Relaxed surfaces of YBi2Mn3O11 (Pn-3)

Miller indices refer to the conventional cell with roughly a = 9.1 Å. A slab's termination, or an adsorbate's site, needn't be the most stable one. Unless it was free, the lattice is the bulk crystal's, which may come from another functional.

A (111) slab with O added as an adsorbate (16 Bi, 24 Mn, 89 O and 8 Y atoms, net moment 64 μB), relaxed in RPBE with the first 100 atoms held:
137
Lattice="13.0495 0 0 6.5247 11.3012 0 0 0 26.6734" pbc="T T F"
O 5.317 1.044 6.07
O 9.487 4.082 6.07
O 4.771 6.175 6.07
O 0 0 6.343
O 15.268 6.113 7.29
O 10.71 6.324 7.29
O 13.171 10.166 7.29
Mn 5.602 0.213 7.4
Bi 13.22 2.089 7.403
Mn 10.064 4.745 7.4
Mn 3.908 6.343 7.4
Bi 8.248 10.109 7.403
Bi 17.68 10.404 7.403
O 9.135 0.195 7.976
O 2.126 3.293 7.976
O 8.313 7.814 7.976
O 11.059 3.652 8.363
O 17.407 7.751 8.363
O 10.683 11.199 8.363
O 6.643 1.041 8.529
O 4.105 5.028 8.529
O 8.827 5.233 8.529
O 1.448 0.74 8.574
O 11.684 0.884 8.574
Bi 6.525 3.767 8.639
O 6.442 9.677 8.574
Mn 15.157 4.906 8.849
Mn 9.72 7.023 8.849
Mn 14.272 10.673 8.849
O 13.327 5.228 8.858
O 10.914 8.447 8.858
O 14.908 8.927 8.858
Y 13.049 7.534 9.368
Y 9.807 1.745 9.596
Y 3.133 1.936 9.596
Y 6.635 7.621 9.596
O 13.015 2.734 10.016
Mn 12.037 4.396 9.98
Mn 16.274 8.226 9.98
O 17.224 9.905 10.016
O 8.909 9.964 10.016
Mn 10.838 9.98 9.98
O 5.127 2.945 10.067
O 7.936 2.968 10.067
O 6.511 5.389 10.067
O 11.185 6.093 10.055
O 15.23 6.64 10.055
O 12.734 9.87 10.055
Bi 0 0 10.268
O 8.444 0.086 10.489
O 2.377 3.945 10.489
O 8.753 7.27 10.489
O 4.265 0.356 11.012
O 10.608 3.515 11.012
O 4.701 7.43 11.012
O 10.851 0.878 11.404
O 1.859 1.464 11.404
O 6.863 8.959 11.404
O 13.041 4.782 11.544
O 10.671 8.918 11.544
O 15.437 8.903 11.544
Bi 6.266 1.696 11.617
Mn 14.033 3.162 11.556
Bi 8.448 4.579 11.617
Bi 4.86 5.027 11.617
Mn 8.771 8.868 11.556
Mn 16.344 10.572 11.556
O 13.049 7.534 11.687
O 6.525 3.767 12.486
Mn 3.23 0.729 12.617
O 4.137 2.399 12.629
O 8.904 2.384 12.629
Mn 10.803 2.433 12.617
Bi 14.714 6.274 12.556
O 6.533 6.519 12.629
Bi 11.126 6.723 12.556
Mn 5.541 8.139 12.617
Bi 13.308 9.606 12.556
O 12.711 2.343 12.769
O 17.715 9.837 12.769
O 8.723 10.423 12.769
O 14.873 3.872 13.162
O 8.966 7.786 13.162
O 15.309 10.945 13.162
O 10.821 4.031 13.685
O 17.197 7.356 13.685
O 11.13 11.215 13.685
Bi 0 0 13.905
O 6.84 1.432 14.119
O 4.344 4.661 14.119
O 8.389 5.208 14.119
O 13.063 5.913 14.106
O 11.638 8.333 14.106
O 14.447 8.357 14.106
Mn 8.736 1.321 14.193
O 10.665 1.337 14.158
O 2.35 1.396 14.158
Mn 3.301 3.075 14.193
Mn 7.537 6.905 14.193
O 6.559 8.567 14.158
Y 12.942 3.697 14.644
Y 16.435 9.353 14.575
Y 9.783 9.555 14.571
Y 6.515 3.775 14.802
Mn 5.305 0.634 15.319
O 4.674 2.373 15.31
O 8.639 2.853 15.306
Mn 9.836 4.262 15.312
O 6.25 6.071 15.322
Mn 4.414 6.392 15.313
O 13.13 1.615 15.614
O 15.5 6.336 15.573
Bi 13.051 7.498 15.566
O 7.895 10.407 15.597
O 18.123 10.555 15.602
O 10.746 6.057 15.66
O 12.937 10.28 15.65
O 8.89 0.113 15.822
O 2.198 3.518 15.774
O 8.517 7.636 15.815
O 11.199 3.441 16.187
O 17.453 8.003 16.202
O 10.448 11.107 16.197
Mn 15.553 5.003 16.685
Bi 1.897 0.878 16.772
Bi 11.329 1.169 16.787
Mn 9.503 6.539 16.77
Bi 6.355 9.197 16.762
Mn 13.971 11.101 16.772
O 6.412 1.148 16.889
O 8.839 4.975 16.878
O 4.205 5.163 16.862
O 13.509 5.155 17.128
O 6.535 11.278 17.839
O 14.547 5.213 18.099
O 10.065 7.182 18.114
O 14.24 10.268 18.106

A (111) slab with Cl added as an adsorbate (16 Bi, 1 Cl, 24 Mn, 88 O and 8 Y atoms, net moment 63 μB), relaxed in RPBE with the first 100 atoms held:
137
Lattice="13.0495 0 0 6.5247 11.3012 0 0 0 26.6734" pbc="T T F"
O 5.317 1.044 6.07
O 9.487 4.082 6.07
O 4.771 6.175 6.07
O 0 0 6.343
O 15.268 6.113 7.29
O 10.71 6.324 7.29
O 13.171 10.166 7.29
Mn 5.602 0.213 7.4
Bi 13.22 2.089 7.403
Mn 10.064 4.745 7.4
Mn 3.908 6.343 7.4
Bi 8.248 10.109 7.403
Bi 17.68 10.404 7.403
O 9.135 0.195 7.976
O 2.126 3.293 7.976
O 8.313 7.814 7.976
O 11.059 3.652 8.363
O 17.407 7.751 8.363
O 10.683 11.199 8.363
O 6.643 1.041 8.529
O 4.105 5.028 8.529
O 8.827 5.233 8.529
O 1.448 0.74 8.574
O 11.684 0.884 8.574
Bi 6.525 3.767 8.639
O 6.442 9.677 8.574
Mn 15.157 4.906 8.849
Mn 9.72 7.023 8.849
Mn 14.272 10.673 8.849
O 13.327 5.228 8.858
O 10.914 8.447 8.858
O 14.908 8.927 8.858
Y 13.049 7.534 9.368
Y 9.807 1.745 9.596
Y 3.133 1.936 9.596
Y 6.635 7.621 9.596
O 13.015 2.734 10.016
Mn 12.037 4.396 9.98
Mn 16.274 8.226 9.98
O 17.224 9.905 10.016
O 8.909 9.964 10.016
Mn 10.838 9.98 9.98
O 5.127 2.945 10.067
O 7.936 2.968 10.067
O 6.511 5.389 10.067
O 11.185 6.093 10.055
O 15.23 6.64 10.055
O 12.734 9.87 10.055
Bi 0 0 10.268
O 8.444 0.086 10.489
O 2.377 3.945 10.489
O 8.753 7.27 10.489
O 4.265 0.356 11.012
O 10.608 3.515 11.012
O 4.701 7.43 11.012
O 10.851 0.878 11.404
O 1.859 1.464 11.404
O 6.863 8.959 11.404
O 13.041 4.782 11.544
O 10.671 8.918 11.544
O 15.437 8.903 11.544
Bi 6.266 1.696 11.617
Mn 14.033 3.162 11.556
Bi 8.448 4.579 11.617
Bi 4.86 5.027 11.617
Mn 8.771 8.868 11.556
Mn 16.344 10.572 11.556
O 13.049 7.534 11.687
O 6.525 3.767 12.486
Mn 3.23 0.729 12.617
O 4.137 2.399 12.629
O 8.904 2.384 12.629
Mn 10.803 2.433 12.617
Bi 14.714 6.274 12.556
O 6.533 6.519 12.629
Bi 11.126 6.723 12.556
Mn 5.541 8.139 12.617
Bi 13.308 9.606 12.556
O 12.711 2.343 12.769
O 17.715 9.837 12.769
O 8.723 10.423 12.769
O 14.873 3.872 13.162
O 8.966 7.786 13.162
O 15.309 10.945 13.162
O 10.821 4.031 13.685
O 17.197 7.356 13.685
O 11.13 11.215 13.685
Bi 0 0 13.905
O 6.84 1.432 14.119
O 4.344 4.661 14.119
O 8.389 5.208 14.119
O 13.063 5.913 14.106
O 11.638 8.333 14.106
O 14.447 8.357 14.106
Mn 8.736 1.321 14.193
O 10.665 1.337 14.158
O 2.35 1.396 14.158
Mn 3.301 3.075 14.193
Mn 7.537 6.905 14.193
O 6.559 8.567 14.158
Y 12.952 3.629 14.607
Y 16.46 9.353 14.581
Y 9.749 9.586 14.599
Y 6.526 3.771 14.792
Mn 5.292 0.647 15.312
O 4.68 2.388 15.31
O 8.667 2.854 15.313
Mn 9.86 4.272 15.306
O 6.246 6.068 15.314
Mn 4.428 6.402 15.323
Bi 13.048 7.531 15.528
O 13.095 1.593 15.602
O 10.738 6.08 15.626
O 18.11 10.536 15.596
O 15.458 6.285 15.671
O 12.921 10.249 15.663
O 7.871 10.389 15.691
O 8.86 0.098 15.809
O 2.188 3.581 15.816
O 8.516 7.617 15.841
O 11.261 3.554 16.195
O 17.43 7.983 16.201
O 10.458 11.129 16.183
Bi 11.304 1.192 16.728
Mn 15.665 4.963 16.758
Mn 9.522 6.536 16.758
Mn 13.957 11.084 16.763
O 6.416 1.14 16.883
O 8.86 4.981 16.878
O 4.296 5.175 16.883
Bi 6.329 9.27 16.902
Bi 1.935 0.634 17.151
O 12.823 0.009 17.892
O 14.829 5.141 18.101
O 10.165 7.106 18.089
O 14.227 10.266 18.1
Cl 8.938 10.042 18.838

A (111) slab (16 Bi, 24 Mn, 88 O and 8 Y atoms, net moment 64 μB), relaxed in RPBE with the first 100 atoms held:
136
Lattice="13.0495 0 0 6.5247 11.3012 0 0 0 26.6734" pbc="T T F"
O 5.317 1.044 6.07
O 9.487 4.082 6.07
O 4.771 6.175 6.07
O 0 0 6.343
O 15.268 6.113 7.29
O 10.71 6.324 7.29
O 13.171 10.166 7.29
Mn 5.602 0.213 7.4
Bi 13.22 2.089 7.403
Mn 10.064 4.745 7.4
Mn 3.908 6.343 7.4
Bi 8.248 10.109 7.403
Bi 17.68 10.404 7.403
O 9.135 0.195 7.976
O 2.126 3.293 7.976
O 8.313 7.814 7.976
O 11.059 3.652 8.363
O 17.407 7.751 8.363
O 10.683 11.199 8.363
O 6.643 1.041 8.529
O 4.105 5.028 8.529
O 8.827 5.233 8.529
O 1.448 0.74 8.574
O 11.684 0.884 8.574
Bi 6.525 3.767 8.639
O 6.442 9.677 8.574
Mn 15.157 4.906 8.849
Mn 9.72 7.023 8.849
Mn 14.272 10.673 8.849
O 13.327 5.228 8.858
O 10.914 8.447 8.858
O 14.908 8.927 8.858
Y 13.049 7.534 9.368
Y 9.807 1.745 9.596
Y 3.133 1.936 9.596
Y 6.635 7.621 9.596
O 13.015 2.734 10.016
Mn 12.037 4.396 9.98
Mn 16.274 8.226 9.98
O 17.224 9.905 10.016
O 8.909 9.964 10.016
Mn 10.838 9.98 9.98
O 5.127 2.945 10.067
O 7.936 2.968 10.067
O 6.511 5.389 10.067
O 11.185 6.093 10.055
O 15.23 6.64 10.055
O 12.734 9.87 10.055
Bi 0 0 10.268
O 8.444 0.086 10.489
O 2.377 3.945 10.489
O 8.753 7.27 10.489
O 4.265 0.356 11.012
O 10.608 3.515 11.012
O 4.701 7.43 11.012
O 10.851 0.878 11.404
O 1.859 1.464 11.404
O 6.863 8.959 11.404
O 13.041 4.782 11.544
O 10.671 8.918 11.544
O 15.437 8.903 11.544
Bi 6.266 1.696 11.617
Mn 14.033 3.162 11.556
Bi 8.448 4.579 11.617
Bi 4.86 5.027 11.617
Mn 8.771 8.868 11.556
Mn 16.344 10.572 11.556
O 13.049 7.534 11.687
O 6.525 3.767 12.486
Mn 3.23 0.729 12.617
O 4.137 2.399 12.629
O 8.904 2.384 12.629
Mn 10.803 2.433 12.617
Bi 14.714 6.274 12.556
O 6.533 6.519 12.629
Bi 11.126 6.723 12.556
Mn 5.541 8.139 12.617
Bi 13.308 9.606 12.556
O 12.711 2.343 12.769
O 17.715 9.837 12.769
O 8.723 10.423 12.769
O 14.873 3.872 13.162
O 8.966 7.786 13.162
O 15.309 10.945 13.162
O 10.821 4.031 13.685
O 17.197 7.356 13.685
O 11.13 11.215 13.685
Bi 0 0 13.905
O 6.84 1.432 14.119
O 4.344 4.661 14.119
O 8.389 5.208 14.119
O 13.063 5.913 14.106
O 11.638 8.333 14.106
O 14.447 8.357 14.106
Mn 8.736 1.321 14.193
O 10.665 1.337 14.158
O 2.35 1.396 14.158
Mn 3.301 3.075 14.193
Mn 7.537 6.905 14.193
O 6.559 8.567 14.158
Y 12.939 3.681 14.578
Y 16.442 9.365 14.578
Y 9.768 9.56 14.579
Y 6.524 3.766 14.805
Mn 5.301 0.628 15.325
O 4.666 2.375 15.314
O 8.66 2.854 15.315
Mn 9.852 4.278 15.323
O 6.248 6.073 15.315
Mn 4.418 6.394 15.324
Bi 13.05 7.535 15.534
O 13.133 1.625 15.602
O 10.746 6.069 15.649
O 15.47 6.273 15.65
O 7.888 10.417 15.6
O 18.126 10.562 15.599
O 12.934 10.262 15.652
O 8.894 0.104 15.809
O 2.168 3.549 15.81
O 8.514 7.65 15.809
O 11.257 3.486 16.197
O 17.448 8.007 16.198
O 10.439 11.108 16.197
Bi 1.885 0.892 16.779
Bi 11.32 1.195 16.765
Mn 15.668 4.955 16.773
Mn 9.506 6.556 16.773
Bi 6.352 9.211 16.77
Mn 13.974 11.094 16.777
O 6.403 1.142 16.881
O 8.86 4.977 16.881
O 4.309 5.184 16.881
O 6.525 11.299 17.833
O 14.811 5.121 18.107
O 10.08 7.215 18.107
O 14.264 10.272 18.112
